Relaxed structures: P31c Si3N4(10-10) on R-3 SbI3(01-12)

3 cells of Si3N4(10-10) on 2 of SbI3(01-12), with [1-210] along [2-1-10]; the film is strained by −3.4% and −4.0% in the plane and +2.4% along its normal. The learned potential PET-MAD placed the film on the substrate, for up to three pairs of terminations. DFT then relaxed up to 6 Å on each side of the interface, with the rest of the substrate held and the rest of the film rigid, and the same atoms of each slab alone.

The strained slab of P31c Si3N4(10-10) alone (144 N and 108 Si atoms), relaxed in r2SCAN+rVV10:
252
Lattice="7.4315 0 0 0 16.2733 0 0 0 34.56" pbc="T T F"
N 1.486 3.63 6.897
N 1.485 9.055 6.897
N 1.485 14.479 6.897
N 6.181 4.478 6.973
N 6.181 9.902 6.973
N 6.181 15.327 6.973
N 3.555 0.362 7.419
N 3.555 5.787 7.419
N 3.555 11.211 7.419
Si 7.387 3.568 7.549
Si 7.386 8.993 7.549
Si 7.386 14.417 7.549
Si 2.262 4.772 7.739
Si 2.262 10.197 7.739
Si 2.262 15.621 7.739
Si 4.958 4.765 8.033
Si 4.958 10.19 8.033
Si 4.958 15.614 8.033
Si 3.911 1.656 8.676
Si 3.911 7.081 8.676
Si 3.911 12.505 8.676
N 4.647 3.228 8.925
N 4.647 8.653 8.925
N 4.647 14.077 8.925
N 7.325 2.802 9.121
N 7.325 8.226 9.121
N 7.325 13.651 9.121
N 5.103 0.562 9.265
N 5.103 5.987 9.265
N 5.103 11.411 9.265
N 1.961 4.572 9.405
N 1.96 9.997 9.405
N 1.96 15.421 9.405
N 2.508 1.764 9.668
N 2.508 7.188 9.668
N 2.508 12.613 9.668
Si 1.406 3.031 9.936
Si 1.406 8.456 9.936
Si 1.406 13.88 9.936
Si 5.941 2.998 10.178
Si 5.941 8.422 10.178
Si 5.941 13.847 10.178
Si 2.292 0.325 10.573
Si 2.292 5.75 10.573
Si 2.292 11.174 10.573
Si 5.183 0.306 10.923
Si 5.183 5.731 10.924
Si 5.183 11.155 10.923
N 6.207 4.417 11.173
N 6.207 9.841 11.173
N 6.207 15.266 11.173
N 5.723 1.84 11.477
N 5.723 7.265 11.477
N 5.723 12.689 11.477
N 1.116 3.236 11.627
N 3.624 5.386 11.56
N 1.116 8.66 11.627
N 3.624 10.81 11.56
N 1.116 14.085 11.627
N 3.624 16.235 11.56
N 1.041 0.546 11.703
N 1.041 5.97 11.703
N 1.041 11.394 11.703
Si 0.179 4.575 12.135
Si 0.179 9.999 12.135
Si 0.179 15.424 12.135
Si 1.173 1.924 12.697
Si 1.173 7.348 12.697
Si 1.173 12.772 12.697
Si 3.402 0.276 13.228
Si 5.771 1.941 13.218
Si 3.402 5.7 13.228
Si 5.771 7.366 13.218
Si 3.402 11.125 13.228
Si 5.771 12.79 13.218
N 2.638 1.78 13.536
N 2.638 7.205 13.536
N 2.638 12.629 13.536
N 4.981 0.553 13.8
N 7.356 1.942 13.843
N 7.358 4.653 13.847
N 4.981 5.977 13.8
N 7.356 7.366 13.843
N 7.358 10.077 13.847
N 4.981 11.402 13.8
N 7.356 12.791 13.843
N 7.358 15.502 13.847
N 4.982 3.265 13.891
N 4.982 8.689 13.891
N 4.982 14.114 13.891
N 2.638 4.493 14.156
N 2.638 9.917 14.156
N 2.638 15.342 14.156
Si 3.401 2.989 14.462
Si 5.773 4.654 14.472
Si 3.401 8.413 14.462
Si 5.773 10.079 14.472
Si 3.401 13.837 14.462
Si 5.773 15.503 14.472
Si 1.181 4.656 15.003
Si 1.181 10.081 15.003
Si 1.181 15.505 15.003
Si 0.195 1.926 15.548
Si 0.195 7.351 15.548
Si 0.195 12.775 15.548
N 1.111 0.57 16.044
N 1.058 3.295 16.027
N 1.111 5.994 16.044
N 1.058 8.72 16.027
N 1.111 11.419 16.044
N 1.058 14.144 16.027
N 3.592 2.673 16.145
N 3.592 8.097 16.145
N 3.592 13.521 16.145
N 5.686 4.544 16.194
N 5.686 9.969 16.194
N 5.686 15.393 16.194
N 6.222 1.803 16.512
N 6.222 7.228 16.512
N 6.222 12.652 16.512
Si 5.114 3.047 16.821
Si 5.114 8.471 16.821
Si 5.114 13.896 16.821
Si 2.295 3.042 17.198
Si 2.295 8.466 17.198
Si 2.295 13.891 17.198
Si 6.01 0.328 17.361
Si 6.01 5.753 17.361
Si 6.01 11.177 17.361
Si 1.397 0.335 17.739
Si 1.397 5.76 17.739
Si 1.397 11.184 17.739
N 2.507 4.518 18.046
N 2.507 9.942 18.046
N 2.507 15.367 18.046
N 1.968 1.834 18.365
N 7.306 5.385 18.414
N 1.968 7.259 18.365
N 7.306 10.809 18.414
N 1.968 12.683 18.365
N 7.306 16.233 18.414
N 4.774 0.582 18.534
N 4.826 3.28 18.516
N 4.774 6.006 18.534
N 4.826 8.704 18.516
N 4.774 11.43 18.534
N 4.826 14.129 18.516
Si 3.911 4.636 19.011
Si 3.911 10.061 19.011
Si 3.911 15.485 19.011
Si 4.896 1.943 19.557
Si 4.896 7.367 19.557
Si 4.896 12.791 19.557
Si 7.117 0.276 20.098
Si 2.056 1.941 20.087
Si 7.117 5.7 20.098
Si 2.056 7.366 20.087
Si 7.117 11.125 20.098
Si 2.056 12.79 20.087
N 6.354 1.78 20.405
N 6.354 7.205 20.405
N 6.354 12.629 20.405
N 1.266 0.553 20.67
N 3.641 1.942 20.713
N 3.643 4.653 20.717
N 1.266 5.977 20.67
N 3.641 7.366 20.713
N 3.643 10.077 20.717
N 1.266 11.402 20.67
N 3.641 12.791 20.713
N 3.643 15.502 20.717
N 1.266 3.265 20.761
N 1.266 8.689 20.761
N 1.266 14.114 20.761
N 6.354 4.493 21.026
N 6.354 9.917 21.026
N 6.354 15.342 21.026
Si 7.117 2.989 21.331
Si 2.058 4.654 21.341
Si 7.117 8.413 21.331
Si 2.058 10.079 21.341
Si 7.117 13.837 21.331
Si 2.058 15.503 21.341
Si 4.896 4.656 21.873
Si 4.896 10.081 21.873
Si 4.896 15.505 21.873
Si 3.891 1.879 22.424
Si 3.891 7.303 22.424
Si 3.891 12.727 22.424
N 4.835 0.545 22.93
N 4.756 3.271 22.854
N 4.835 5.969 22.93
N 4.756 8.696 22.854
N 4.835 11.394 22.93
N 4.756 14.12 22.854
N 7.338 2.67 22.997
N 7.338 8.094 22.997
N 7.338 13.519 22.997
N 2.005 4.559 23.078
N 2.005 9.983 23.078
N 2.005 15.407 23.078
N 2.492 1.716 23.381
N 2.492 7.14 23.381
N 2.492 12.564 23.381
Si 1.464 3.026 23.632
Si 1.464 8.451 23.632
Si 1.464 13.875 23.632
Si 6.006 3.049 23.981
Si 6.006 8.473 23.981
Si 6.006 13.897 23.981
Si 2.227 0.296 24.376
Si 2.227 5.72 24.376
Si 2.227 11.145 24.376
Si 5.125 0.331 24.622
Si 5.125 5.755 24.622
Si 5.125 11.18 24.622
N 6.231 4.488 24.875
N 6.231 9.913 24.875
N 6.231 15.337 24.875
N 5.672 1.877 25.15
N 5.672 7.301 25.15
N 5.672 12.725 25.15
N 1.381 3.281 25.288
N 1.381 8.705 25.288
N 1.381 14.13 25.288
N 3.614 0.091 25.424
N 3.614 5.516 25.424
N 3.614 10.94 25.424
N 0.932 0.53 25.619
N 0.932 5.955 25.619
N 0.932 11.379 25.619
Si 0.198 4.383 25.87
Si 0.198 9.807 25.87
Si 0.198 15.231 25.87
Si 1.244 2.062 26.521
Si 1.244 7.486 26.521
Si 1.244 12.911 26.521
Si 5.977 2.07 26.814
Si 5.977 7.494 26.814
Si 5.977 12.919 26.814
Si 3.679 0.848 27.004
Si 3.679 6.273 27.004
Si 3.679 11.697 27.004
N 7.27 3.085 27.14
N 7.27 8.509 27.14
N 7.27 13.934 27.14
N 2.482 1.78 27.564
N 2.482 7.205 27.564
N 2.482 12.629 27.564
N 5.219 0.913 27.656
N 5.219 6.338 27.656
N 5.219 11.762 27.656
